Relaxed point defects in MgZnSe2 (Pmn21)

Each is one defect in a periodic cell, named by the atoms that it adds and removes. Nearby atoms may have rearranged, and its site needn't be the most stable one. Unless it was free, the lattice is the bulk crystal's, which may come from another functional.

As in place of one Se atom (AsMg12Se23Zn12, charge +3), loosely relaxed in r2SCAN+rVV10:
48
Lattice="0 8.203 -5.7825 0 8.203 5.7825 12.239 0 0" pbc="T T T"
Se 12.199 7.265 -4.445
Se 4.002 7.047 -4.259
Se 8.123 7.129 -4.342
Mg 1.893 7.085 -2.879
Mg 6.106 7.069 -2.855
Mg 10.178 7.177 -2.913
Zn 6.492 11.382 -2.53
Zn 9.727 11.404 -2.521
Zn 2.373 11.196 -2.256
Se 2.134 4.755 -1.529
Se 6.079 9.275 -1.549
Se 10.185 9.32 -1.525
Se 6.192 4.985 -1.374
Se 10.194 5.133 -1.332
Se 1.989 9.099 -1.322
Se 6.107 13.345 -1.29
Se 10.196 13.361 -1.299
Se 2.01 13.264 -1.244
Mg 0.188 0.966 -0.356
Zn 4.178 5.076 -0.113
Mg 4.013 0.882 -0.012
Mg 8.132 9.285 0.021
Mg 8.129 1.057 0.091
Zn 8.156 5.213 0.05
Mg 4.132 9.146 0.072
Mg 12.132 9.431 0.072
Zn 4.088 13.284 0.109
Zn 8.155 13.312 0.127
Zn 12.203 13.339 0.139
As 1.043 3.526 0.29
Zn 11.888 5.479 0.305
Se 3.259 3.099 1.286
Se 4.123 6.955 1.334
Se 8.11 7.183 1.419
Se 4.221 11.268 1.442
Se 8.122 3.213 1.504
Se 8.207 11.337 1.545
Se 12.126 7.378 1.574
Se 12.234 11.418 1.603
Mg 2.062 6.865 2.743
Zn 2.171 11.033 2.665
Mg 6.09 7.172 2.933
Zn 6.186 11.244 2.925
Mg 10.044 7.261 3.023
Zn 10.197 11.348 2.97
Se 2.23 9.024 4.005
Se 6.106 9.283 4.365
Se 10.167 9.395 4.391

As in place of one Se atom (AsMg12Se23Zn12, charge +2, atomic moments summing to 0.6 μB), relaxed in r2SCAN+rVV10:
48
Lattice="0 8.203 -5.7825 0 8.203 5.7825 12.239 0 0" pbc="T T T"
Se 0.05 7.054 -4.419
Se 4.05 7.06 -4.397
Se 8.122 7.157 -4.358
Zn 2.326 10.793 -3.073
Mg 10.205 7.164 -2.934
Mg 2.036 6.892 -2.848
Mg 6.1 7.148 -2.843
Zn 6.171 11.261 -2.839
Zn 9.994 11.549 -2.804
Se 1.388 12.887 -2.008
Se 10.259 9.411 -1.664
Se 2.117 9.051 -1.491
Se 6.162 9.277 -1.471
Se 6.099 5.052 -1.382
Se 10.175 5.128 -1.36
Se 6.115 13.241 -1.4
Se 10.004 13.447 -1.331
Se 1.987 4.908 -1.225
Mg 4.208 0.951 -0.1
Mg 0.016 9.417 -0.111
Mg 8.225 1.096 0.05
Zn 4.108 5.032 0.039
Zn 8.122 5.173 0.011
Zn 12.146 5.351 -0.001
Mg 4.148 9.182 0.045
Mg 8.245 9.331 -0.034
Zn 12.006 13.254 -0.006
Mg 0.185 1.031 0.082
Zn 8.061 13.314 0.123
Zn 4.543 13.194 0.355
Se 12.124 7.335 1.342
Se 4.251 3.007 1.421
Se 4.065 7.029 1.421
Se 8.182 7.197 1.357
Se 8.134 3.215 1.482
Se 8.19 11.348 1.549
Se 0.003 11.377 1.515
Se 4.069 11.238 1.589
As 0.111 3.603 1.957
Mg 1.941 7.097 2.773
Mg 6.148 7.117 2.86
Zn 1.998 11.262 2.946
Zn 10.218 11.381 2.941
Mg 10.147 7.334 2.96
Zn 6.17 11.281 2.953
Se 6.255 9.231 4.246
Se 2.109 9.186 4.252
Se 10.341 9.44 4.43

As in place of one Se atom (AsMg24Se47Zn24, charge -1), relaxed in r2SCAN+rVV10:
96
Lattice="0 8.203 -11.565 0 -8.203 -11.565 -12.239 8.203 0" pbc="T T T"
Se -4.094 3.137 -21.59
Zn -1.941 3.122 -20.274
Zn -6.125 3.122 -20.227
Mg -10.216 7.148 -20.236
Se -2.072 1.076 -18.838
Se -10.183 9.277 -18.839
Se -10.207 5.064 -18.721
Se -6.135 5.059 -18.718
Mg -0.009 1.075 -17.371
Zn -0.006 -3.122 -17.321
Mg -4.097 1.072 -17.343
Zn -8.169 5.078 -17.324
Zn -4.084 5.082 -17.328
Mg -8.158 9.274 -17.347
Se -4.097 -1.08 -15.962
Se -0.007 -1.074 -15.973
Se -8.154 7.121 -15.967
Se -4.101 7.122 -15.969
Se -0.006 -5.065 -15.831
Se -8.165 3.136 -15.832
Se -4.097 3.141 -15.821
Se -0.007 3.14 -15.83
Mg -2.048 -1.084 -14.458
Mg -10.201 7.121 -14.462
Mg -2.05 7.117 -14.474
Mg -6.127 -1.079 -14.44
Zn -10.205 3.13 -14.424
Zn -6.132 3.123 -14.43
Zn -2.048 3.12 -14.44
Mg -6.126 7.125 -14.444
Zn -10.204 11.329 -14.441
Se -10.191 1.062 -13.112
Se -6.127 1.081 -13.069
Se -2.047 1.08 -13.087
Se -10.2 9.286 -13.09
Se -6.121 9.282 -13.07
Se -2.053 -3.132 -12.945
Se -10.196 5.073 -12.947
Se -6.121 5.059 -12.927
Se -2.046 5.058 -12.94
Se -10.208 13.264 -12.939
Mg -0.006 -7.118 -11.577
Mg -8.183 1.092 -11.559
Mg -4.082 1.069 -11.562
Mg -0.003 1.074 -11.57
Mg -8.167 9.27 -11.564
Mg -4.065 9.295 -11.559
Zn -0.004 -3.224 -11.476
Zn -4.071 -3.148 -11.538
Zn -8.178 5.058 -11.538
Zn -4.082 5.082 -11.536
Zn -0.008 5.075 -11.535
Zn -8.17 13.279 -11.538
Se -8.169 -1.079 -10.189
Se -4.083 -1.087 -10.188
Se -0.005 -1.063 -10.212
Se -8.167 7.117 -10.187
Se -4.082 7.127 -10.186
Se -0.007 7.103 -10.196
As -0.005 -5.112 -10.067
Se -8.155 3.137 -10.028
Se -4.071 3.137 -10.042
Se -0.007 3.132 -10.045
Se -8.179 11.337 -10.042
Mg -6.124 -1.079 -8.678
Mg -2.023 -1.1 -8.684
Zn -10.305 3.117 -8.71
Zn -6.126 3.123 -8.664
Mg -10.225 7.103 -8.683
Mg -6.127 7.125 -8.675
Mg -2.035 7.15 -8.667
Zn -2.04 3.119 -8.645
Zn -10.212 11.324 -8.647
Se -6.115 1.079 -7.3
Se -2.044 1.07 -7.301
Se -10.209 9.274 -7.301
Se -6.14 9.282 -7.297
Se -6.114 5.058 -7.152
Se -2.045 5.065 -7.153
Se -2.064 -3.144 -7.14
Se -10.185 5.057 -7.142
Zn -0.004 -3.127 -5.788
Mg -4.081 1.07 -5.785
Mg -0.007 1.072 -5.783
Zn -8.166 5.078 -5.766
Zn -4.082 5.081 -5.754
Mg -8.175 9.271 -5.782
Se -0.005 -1.089 -4.415
Se -8.151 7.117 -4.404
Se -8.155 3.139 -4.258
Se -4.087 3.135 -4.266
Zn -6.121 3.121 -2.865
Zn -2.047 3.129 -2.858
Mg -10.201 7.119 -2.908
Se -2.059 1.061 -1.548
Se -6.13 5.057 -1.362

As in place of one Se atom (AsMg24Se47Zn24, charge +1), relaxed in r2SCAN+rVV10:
96
Lattice="0 8.203 -11.565 0 -8.203 -11.565 -12.239 8.203 0" pbc="T T T"
Se -4.11 3.18 -21.597
Zn -6.146 3.146 -20.205
Mg -10.203 6.988 -20.227
Zn -2.126 3.225 -20.143
Se -6.134 1.095 -18.861
Se -2.083 1.14 -18.849
Se -10.185 9.112 -18.813
Se -10.232 4.976 -18.678
Se -6.207 5.084 -18.703
Mg -0.041 1.086 -17.358
Zn -0.028 -3.119 -17.304
Mg -4.108 1.113 -17.329
Zn -8.211 5.056 -17.292
Mg -8.127 9.217 -17.337
Zn -4.241 5.17 -17.244
Se -4.102 -1.065 -15.977
Se -0.022 -1.063 -15.975
Se -0.024 3.178 -15.872
Se -8.165 7.097 -15.934
Se -4.081 7.198 -15.877
Se -0.023 -5.064 -15.809
Se -8.193 3.11 -15.811
Se -4.129 3.191 -15.827
Mg -6.126 -1.076 -14.455
Mg -2.061 -1.038 -14.455
Zn -2.075 3.21 -14.475
Mg -10.225 7.151 -14.456
Zn -6.15 3.136 -14.433
Zn -10.229 3.153 -14.426
Mg -6.136 7.14 -14.406
Mg -1.993 7.229 -14.412
Zn -10.254 11.383 -14.434
Se -2.072 1.16 -13.154
Se -10.205 1.098 -13.071
Se -6.093 1.075 -13.122
Se -10.196 9.33 -13.115
Se -6.114 9.285 -13.026
Se -2.046 -3.087 -12.904
Se -10.231 5.091 -12.928
Se -6.132 5.059 -12.919
Se -2.045 5.128 -12.941
Se -10.223 13.293 -12.921
Mg -0.035 1.262 -11.667
Mg -8.114 1.004 -11.63
Mg -4.069 1.112 -11.592
Zn -8.187 5.08 -11.574
Mg -8.184 9.269 -11.551
Zn -4.098 -3.089 -11.537
Zn -0.009 -2.948 -11.498
Zn -4.084 5.111 -11.545
Zn -0.028 5.148 -11.533
Mg -4.055 9.309 -11.532
Zn -8.174 13.259 -11.538
Mg -12.109 1.162 -11.412
Se -0.134 -0.84 -10.286
Se -8.189 -1.103 -10.195
Se -4.139 -1.034 -10.214
Se -8.203 7.092 -10.179
Se -4.101 7.143 -10.179
Se -8.052 3.073 -10.123
Se -4.057 3.164 -10.059
Se -0.015 7.177 -10.14
Se -0.007 3.22 -10.035
Se -8.181 11.33 -10.034
As -12.211 3.604 -9.698
Zn -10.035 2.635 -8.875
Mg -10.345 7.121 -8.828
Mg -6.152 -1.079 -8.678
Mg -2.112 -0.98 -8.695
Zn -6.063 3.062 -8.656
Mg -6.149 7.164 -8.685
Zn -2.04 3.165 -8.647
Mg -2.077 7.185 -8.65
Zn -10.216 11.267 -8.646
Se -10.918 4.745 -7.833
Se -6.102 1.066 -7.279
Se -2.063 1.141 -7.279
Se -10.228 9.195 -7.321
Se -6.064 5.055 -7.197
Se -2.039 5.101 -7.154
Se -2.297 -3.015 -7.134
Zn -0.267 -3.144 -5.837
Mg -0.016 1.092 -5.79
Mg -8.184 9.288 -5.819
Mg -4.077 1.107 -5.739
Zn -4.029 5.09 -5.742
Zn -7.685 5.05 -5.464
Se -0.005 -1.111 -4.472
Se -8.199 7.119 -4.418
Se -8.173 3.086 -4.242
Se -4.072 3.166 -4.215
Mg -10.256 7.122 -2.888
Zn -6.1 3.1 -2.816
Zn -2.025 3.171 -2.81
Se -1.93 1.177 -1.377
Se -6.144 5.064 -1.37

As in place of one Se atom (AsMg24Se47Zn24, atomic moments summing to 0.5 μB), relaxed in r2SCAN+rVV10:
96
Lattice="0 8.203 -11.565 0 -8.203 -11.565 -12.239 8.203 0" pbc="T T T"
Se -4.132 3.131 -21.618
Zn -2.067 3.047 -20.299
Zn -6.151 3.119 -20.209
Mg -10.178 7.103 -20.21
Se -2.062 1.057 -18.848
Se -10.175 9.255 -18.845
Se -10.2 5.036 -18.701
Se -6.126 5.052 -18.705
Mg -0.001 1.078 -17.366
Zn -0.002 -3.126 -17.313
Mg -4.094 1.066 -17.341
Zn -8.164 5.067 -17.312
Zn -4.07 5.06 -17.327
Mg -8.143 9.269 -17.337
Se -4.092 -1.09 -15.969
Se 0 -1.076 -15.975
Se -8.145 7.114 -15.966
Se -4.056 7.107 -15.965
Se -0.006 -5.067 -15.814
Se -8.165 3.128 -15.814
Se -4.076 3.134 -15.826
Se -12.238 11.339 -15.834
Mg -6.135 -1.098 -14.466
Mg -2.044 -1.071 -14.468
Mg -10.193 7.135 -14.468
Mg -6.106 7.105 -14.457
Zn -10.213 3.148 -14.422
Zn -6.118 3.119 -14.435
Zn -2.036 3.129 -14.436
Mg -2.023 7.142 -14.44
Zn -10.197 11.341 -14.441
Se -10.213 1.104 -13.052
Se -6.112 1.064 -13.096
Se -2.042 1.088 -13.095
Se -10.19 9.297 -13.099
Se -6.125 9.272 -13.094
Se -2.049 -3.113 -12.938
Se -6.108 5.047 -12.927
Se -10.19 5.086 -12.941
Se -2.033 5.069 -12.931
Se -10.205 13.275 -12.934
Mg -8.141 1.061 -11.573
Mg -4.076 1.061 -11.572
Mg -12.234 9.316 -11.596
Mg -8.16 9.263 -11.569
Mg -4.095 9.271 -11.568
Zn -4.078 -3.12 -11.542
Zn 0.001 -3.091 -11.509
Mg -12.227 1.024 -11.504
Zn -8.161 5.071 -11.545
Zn -4.071 5.072 -11.533
Zn 0 5.077 -11.536
Zn -8.165 13.275 -11.539
Se -8.156 -1.088 -10.182
Se -4.083 -1.083 -10.18
Se -8.156 7.112 -10.183
Se -4.082 7.117 -10.183
Se -12.237 7.185 -10.202
Se -8.101 3.12 -10.057
Se 0.001 7.098 -10.14
Se -4.06 3.126 -10.048
Se -0.001 3.145 -10.04
As -12.237 3.275 -9.984
Se -8.18 11.332 -10.047
Mg -6.119 -1.085 -8.663
Mg -2.032 -1.089 -8.679
Zn -10.163 3.029 -8.741
Mg -10.205 7.111 -8.678
Mg -6.121 7.12 -8.666
Zn -6.084 3.11 -8.643
Zn -2.033 3.106 -8.646
Mg -2.059 7.108 -8.645
Zn -10.208 11.31 -8.644
Se -6.103 1.073 -7.285
Se -2.037 1.065 -7.291
Se -10.205 9.266 -7.291
Se -6.133 9.279 -7.29
Se -2.039 -3.188 -7.19
Se -10.213 5.003 -7.2
Se -6.109 5.049 -7.147
Se -2.041 5.036 -7.139
Zn -0.007 -3.148 -5.795
Mg -4.068 1.066 -5.768
Mg -0.002 1.07 -5.774
Zn -8.167 5.061 -5.785
Mg -8.169 9.27 -5.773
Zn -4.075 5.064 -5.743
Se -0.003 -1.1 -4.419
Se -8.182 7.103 -4.412
Se -8.16 3.142 -4.27
Se -4.074 3.128 -4.245
Zn -6.124 3.121 -2.87
Mg -10.214 7.138 -2.886
Zn -2.033 3.147 -2.842
Se -2.017 1.106 -1.471
Se -6.129 5.052 -1.367

Ag in place of one Zn atom (AgMg12Se24Zn11, charge -1), relaxed in r2SCAN+rVV10:
48
Lattice="0 8.203 -5.7825 0 8.203 5.7825 12.239 0 0" pbc="T T T"
Se 0 7.134 -4.418
Se 4.094 7.133 -4.44
Se 8.145 7.135 -4.44
Mg 2.053 7.122 -2.909
Mg 6.12 7.1 -2.908
Mg 10.186 7.125 -2.91
Zn 6.119 11.319 -2.874
Zn 2.015 11.288 -2.839
Zn 10.219 11.29 -2.838
Se 2.169 5.072 -1.454
Se 10.07 5.076 -1.455
Se 2.051 9.248 -1.483
Se 6.118 9.255 -1.533
Se 10.184 9.25 -1.483
Se 6.119 5.056 -1.367
Se 2.042 13.262 -1.364
Se 6.12 13.255 -1.366
Se 10.198 13.264 -1.364
Mg -0.001 1.105 0.004
Mg 4.085 1.103 0.003
Mg 8.152 1.105 0.002
Ag -0.001 5.109 -0.002
Zn 4.08 5.066 0.01
Zn 8.159 5.07 0.009
Mg 4.092 9.23 0.003
Mg 8.143 9.231 0.004
Mg 12.237 9.291 0.031
Zn 0 13.293 0.028
Zn 4.075 13.273 0.015
Zn 8.165 13.275 0.015
Se 4.087 7.098 1.402
Se 8.153 7.101 1.403
Se 4.073 3.139 1.548
Se 8.163 3.141 1.546
Se 0.001 7.263 1.489
Se 4.102 11.313 1.488
Se 8.135 11.314 1.487
Se 12.237 11.368 1.532
Se 12.237 3.042 1.615
Mg 2.033 7.149 2.915
Mg 6.12 7.12 2.908
Mg 10.208 7.152 2.915
Zn 2.066 11.344 2.9
Zn 6.119 11.335 2.902
Zn 10.169 11.346 2.9
Se 2.057 9.311 4.283
Se 6.118 9.291 4.261
Se 10.181 9.313 4.283

Ag in place of one Zn atom (AgMg12Se24Zn11, charge +1), loosely relaxed in r2SCAN+rVV10:
48
Lattice="0 8.203 -5.7825 0 8.203 5.7825 12.239 0 0" pbc="T T T"
Se 7.997 7.189 -4.442
Se 12.182 7.216 -4.407
Se 3.889 6.952 -4.219
Mg 10.057 7.219 -3.005
Zn 2.264 11.336 -2.963
Mg 6.029 7.092 -2.852
Zn 6.232 11.297 -2.751
Mg 1.803 7.044 -2.706
Zn 9.731 11.417 -2.524
Se 9.9 5.141 -1.602
Se 1.99 9.316 -1.578
Se 6.14 9.233 -1.473
Se 10.224 9.33 -1.53
Se 6.095 4.991 -1.407
Se 2.033 13.19 -1.384
Se 6.081 13.264 -1.323
Se 10.201 13.38 -1.301
Se 2.038 4.561 -0.986
Ag 11.901 5.809 -0.277
Mg 0.13 1.105 -0.124
Mg 8.14 1.112 -0.019
Zn 8.101 5.156 0.002
Mg 4.046 9.229 -0.038
Mg 8.174 9.218 0.024
Mg 0.014 9.497 0.018
Mg 4.132 0.879 0.109
Zn 4.265 4.916 0.14
Zn 4.035 13.22 0.063
Zn 0.038 13.345 0.06
Zn 8.103 13.323 0.074
Se 0.695 3.521 0.841
Se 4.109 7.035 1.301
Se 8.172 7.113 1.428
Se 8.169 3.191 1.496
Se 0.045 7.501 1.528
Se 4.056 11.262 1.536
Se 8.125 11.312 1.474
Se 4.311 2.981 1.571
Se 0.01 11.471 1.618
Mg 2.103 6.992 2.833
Mg 6.103 7.097 2.891
Mg 10.215 7.237 2.917
Zn 2.058 11.057 2.918
Zn 6.114 11.237 2.899
Zn 10.133 11.325 2.888
Se 2.193 9.067 4.263
Se 6.103 9.228 4.279
Se 10.214 9.367 4.334

Ag in place of one Zn atom (AgMg12Se24Zn11, charge +3), loosely relaxed in r2SCAN+rVV10:
48
Lattice="0 8.203 -5.7825 0 8.203 5.7825 12.239 0 0" pbc="T T T"
Se 8.08 7.136 -4.516
Se 12.234 7.08 -4.399
Se 3.941 7.047 -4.288
Mg 10.116 7.273 -3.07
Mg 6.091 7.129 -2.953
Zn 6.2 11.318 -2.869
Mg 1.89 7.238 -2.773
Zn 10.131 11.304 -2.835
Zn 2.195 11.374 -2.826
Se 9.897 5.131 -1.692
Se 6.216 9.262 -1.597
Se 6.108 5.044 -1.453
Se 10.209 9.259 -1.525
Se 2.146 9.356 -1.454
Se 10.224 13.237 -1.375
Se 2.067 13.282 -1.37
Se 6.116 13.254 -1.394
Mg 8.205 1.07 -0.094
Se 1.116 5.838 -0.081
Mg 4.253 9.31 -0.055
Mg 0.021 9.542 -0.139
Mg 0.044 0.966 -0.039
Ag 11.411 4.277 -0.008
Zn 8.094 5.087 -0.013
Mg 8.176 9.256 -0.022
Zn 0.03 13.315 -0.031
Zn 4.099 13.318 0.012
Zn 8.152 13.286 -0.019
Mg 4.171 0.97 0.072
Zn 4.575 5.068 0.341
Se 8.207 7.098 1.325
Se 8.206 3.136 1.444
Se 4.138 7.163 1.354
Se 0.17 7.417 1.397
Se 4.138 3.083 1.521
Se 8.109 11.328 1.454
Se 4.158 11.355 1.482
Se 0.008 11.444 1.555
Se 0.065 2.841 1.744
Zn 2.102 10.867 2.521
Zn 10.126 11.256 2.801
Mg 10.17 7.043 2.879
Mg 6.213 7.115 2.899
Zn 6.143 11.246 2.922
Mg 2.215 7.166 3.012
Se 10.288 9.256 4.181
Se 6.129 9.245 4.259
Se 2.128 9.344 4.33

Ag in place of one Zn atom (AgMg12Se24Zn11, charge +2, atomic moments summing to 0.7 μB), relaxed in r2SCAN+rVV10:
48
Lattice="0 8.203 -5.7825 0 8.203 5.7825 12.239 0 0" pbc="T T T"
Se 8.037 7.123 -4.42
Se 12.196 7.252 -4.429
Se 3.933 6.971 -4.256
Mg 10.104 7.181 -3.005
Mg 6.049 7.084 -2.865
Zn 2.319 11.42 -2.878
Mg 1.86 7.094 -2.783
Zn 6.177 11.294 -2.761
Zn 9.692 11.357 -2.496
Se 9.88 5.024 -1.62
Se 1.967 9.352 -1.611
Se 6.116 9.228 -1.503
Se 10.205 9.267 -1.508
Se 6.108 4.981 -1.427
Se 2.027 13.243 -1.347
Se 6.093 13.258 -1.341
Se 10.198 13.328 -1.303
Se 2.123 4.736 -1.162
Mg 0.107 1.182 -0.131
Mg 4.033 9.237 -0.065
Mg 8.118 1.059 0.017
Zn 8.064 5.079 0.014
Mg 8.132 9.179 0.014
Mg 0.009 9.491 0.002
Mg 4.142 0.895 0.089
Zn 4.272 4.98 0.104
Ag 11.41 5.814 0.106
Zn 4.074 13.228 0.057
Zn 8.103 13.278 0.07
Zn 0.008 13.359 0.078
Se 0.749 3.815 0.614
Se 4.13 7.069 1.306
Se 8.217 7.063 1.408
Se 4.248 3.024 1.524
Se 8.134 3.141 1.514
Se 4.091 11.263 1.5
Se 8.121 11.27 1.466
Se 0.07 7.521 1.62
Se 0.028 11.458 1.604
Zn 10.151 11.213 2.815
Mg 2.182 7.048 2.898
Mg 6.139 7.089 2.878
Zn 2.11 11.125 2.878
Zn 6.119 11.211 2.9
Mg 10.196 7.222 2.995
Se 2.179 9.168 4.279
Se 6.115 9.208 4.278
Se 10.19 9.361 4.367

Ag in place of one Zn atom (AgMg24Se48Zn23, atomic moments summing to 0.7 μB), relaxed in r2SCAN+rVV10:
96
Lattice="0 8.203 -11.565 0 -8.203 -11.565 -12.239 8.203 0" pbc="T T T"
Se -4.1 3.134 -21.59
Zn -6.135 3.12 -20.205
Zn -2.045 3.106 -20.22
Mg -10.202 7.124 -20.234
Se -6.119 1.08 -18.847
Se -2.037 1.071 -18.844
Se -10.202 9.274 -18.845
Se -10.197 5.067 -18.702
Se -6.118 5.064 -18.714
Zn 0.001 -3.13 -17.306
Mg -4.081 1.078 -17.336
Mg 0 1.061 -17.321
Zn -8.154 5.078 -17.318
Zn -4.065 5.082 -17.338
Mg -8.158 9.28 -17.337
Se -4.082 -1.08 -15.964
Se -8.157 7.122 -15.965
Se -4.082 7.117 -15.976
Se 0 -1.097 -15.934
Se 0 -5.047 -15.772
Se -8.143 3.14 -15.817
Se 0.001 3.144 -15.823
Se -4.08 3.151 -15.828
Mg -2.041 7.118 -14.468
Mg -6.126 -1.076 -14.449
Mg -2.052 -1.077 -14.425
Zn -10.173 3.12 -14.407
Zn -6.107 3.123 -14.419
Zn -2.042 3.133 -14.439
Mg -10.187 7.126 -14.425
Mg -6.114 7.127 -14.449
Zn -10.194 11.337 -14.438
Se -10.193 1.059 -13.083
Se -6.118 1.077 -13.069
Se -2.044 1.097 -13.083
Se -10.194 9.3 -13.084
Se -6.121 9.281 -13.07
Se -2.206 -3.149 -12.936
Se -10.033 5.057 -12.933
Se -6.055 5.066 -12.927
Se -2.021 5.067 -12.937
Se -10.218 13.271 -12.938
Mg 0 -7.179 -11.585
Ag -0.001 -3.108 -11.579
Mg -8.161 1.076 -11.559
Mg -4.074 1.075 -11.557
Mg 0.001 1.159 -11.584
Mg -8.164 9.278 -11.559
Mg -4.079 9.279 -11.558
Zn -4.177 -3.127 -11.511
Zn -8.061 5.077 -11.51
Zn -4.039 5.079 -11.53
Zn 0 5.085 -11.536
Zn -8.2 13.279 -11.531
Se -8.166 -1.081 -10.184
Se -4.099 -1.079 -10.178
Se 0.001 -0.919 -10.177
Se -8.138 7.124 -10.179
Se -4.071 7.123 -10.183
Se 0.001 7.109 -10.179
Se 0 -5.188 -10.016
Se -8.143 3.134 -10.025
Se -4.069 3.14 -10.032
Se -0.002 3.175 -10.023
Se -8.169 11.341 -10.033
Mg -6.131 -1.071 -8.664
Mg -2.034 -1.052 -8.693
Zn -10.196 3.109 -8.651
Mg -6.107 7.132 -8.663
Mg -2.036 7.125 -8.668
Mg -10.203 7.153 -8.693
Zn -6.105 3.119 -8.641
Zn -2.037 3.13 -8.636
Zn -10.203 11.331 -8.642
Se -6.12 1.08 -7.282
Se -2.039 1.089 -7.278
Se -10.199 9.294 -7.278
Se -2.029 -3.135 -7.179
Se -10.21 5.071 -7.177
Se -6.12 5.063 -7.149
Se -2.041 5.069 -7.134
Zn 0 -3.125 -5.768
Mg -4.08 1.075 -5.774
Mg 0 1.098 -5.76
Zn -8.173 5.074 -5.774
Zn -4.085 5.08 -5.751
Mg -8.159 9.276 -5.773
Se 0 -1.079 -4.414
Se -8.157 7.113 -4.414
Se -8.157 3.146 -4.262
Se -4.095 3.141 -4.252
Zn -6.131 3.125 -2.854
Mg -10.197 7.119 -2.903
Zn -2.066 3.113 -2.842
Se -2.047 1.056 -1.515
Se -6.184 5.067 -1.361

Cu in place of one Zn atom (CuMg12Se24Zn11, charge +3), loosely relaxed in r2SCAN+rVV10:
48
Lattice="0 8.203 -5.7825 0 8.203 5.7825 12.239 0 0" pbc="T T T"
Se 8.087 7.125 -4.489
Se 12.216 7.09 -4.392
Se 3.928 7.043 -4.273
Mg 10.109 7.195 -3.022
Mg 6.086 7.133 -2.946
Zn 6.161 11.321 -2.866
Zn 10.083 11.327 -2.861
Zn 2.13 11.377 -2.859
Mg 1.872 7.216 -2.755
Se 6.212 9.269 -1.586
Se 10.223 9.267 -1.572
Se 6.172 5.041 -1.451
Se 10.08 5.071 -1.545
Se 2.131 9.37 -1.489
Se 10.203 13.227 -1.364
Se 2.053 13.281 -1.379
Se 6.101 13.262 -1.39
Mg 0.019 9.54 -0.151
Mg 8.203 1.05 -0.089
Se 1.154 5.824 -0.086
Mg 4.231 9.332 -0.071
Mg 0.005 0.985 -0.039
Cu 11.577 4.376 -0.016
Zn 8.148 5.067 0.011
Mg 8.198 9.28 -0.034
Zn 0.019 13.324 -0.03
Zn 4.085 13.319 0.018
Zn 8.134 13.282 0
Mg 4.156 0.968 0.081
Zn 4.61 5.064 0.325
Se 8.193 7.108 1.307
Se 4.123 7.167 1.32
Se 0.16 7.404 1.372
Se 4.102 3.096 1.512
Se 8.153 3.118 1.451
Se 8.145 11.331 1.483
Se 0.021 11.437 1.548
Se 4.157 11.357 1.496
Se 12.236 2.977 1.63
Zn 2.104 10.859 2.546
Zn 10.166 11.243 2.832
Mg 10.156 7.013 2.865
Mg 6.2 7.119 2.888
Zn 6.159 11.238 2.922
Mg 2.201 7.163 2.996
Se 10.27 9.215 4.162
Se 6.116 9.239 4.265
Se 2.109 9.323 4.342

Cu in place of one Zn atom (CuMg12Se24Zn11, charge +2, atomic moments summing to 0.8 μB), relaxed in r2SCAN+rVV10:
48
Lattice="0 8.203 -5.7825 0 8.203 5.7825 12.239 0 0" pbc="T T T"
Se 8.096 7.105 -4.464
Se 12.193 7.103 -4.4
Se 3.915 7.084 -4.276
Mg 10.116 7.129 -2.965
Mg 6.073 7.131 -2.942
Zn 6.153 11.322 -2.867
Zn 2.095 11.418 -2.892
Zn 10.12 11.276 -2.842
Mg 1.842 7.242 -2.742
Se 6.18 9.267 -1.576
Se 10.014 5.009 -1.524
Se 10.191 9.226 -1.53
Se 2.126 9.42 -1.507
Se 6.072 5.065 -1.413
Se 10.206 13.219 -1.377
Se 2.051 13.302 -1.369
Se 6.11 13.254 -1.364
Se 1.316 5.81 -0.382
Mg 0.019 9.505 -0.152
Mg 8.243 1.033 -0.066
Cu 11.675 4.439 -0.073
Mg 4.197 9.339 -0.052
Mg 12.214 1.02 -0.019
Zn 8.083 5.041 0.005
Mg 8.163 9.238 -0.014
Zn 0.008 13.33 -0.024
Zn 4.078 13.346 0.032
Zn 8.149 13.26 0.013
Mg 4.135 1.018 0.084
Zn 4.44 5.168 0.329
Se 0.323 7.29 1.237
Se 8.239 7.071 1.33
Se 4.245 7.253 1.437
Se 4.097 3.147 1.515
Se 8.162 3.101 1.476
Se 8.106 11.299 1.487
Se 4.12 11.376 1.513
Se 12.215 11.419 1.533
Se 12.224 3.004 1.616
Zn 2.053 10.869 2.547
Mg 10.29 6.951 2.766
Zn 10.118 11.212 2.852
Zn 6.127 11.267 2.95
Mg 6.291 7.137 2.958
Mg 2.255 7.171 2.989
Se 10.276 9.146 4.127
Se 2.081 9.326 4.34
Se 6.137 9.272 4.315
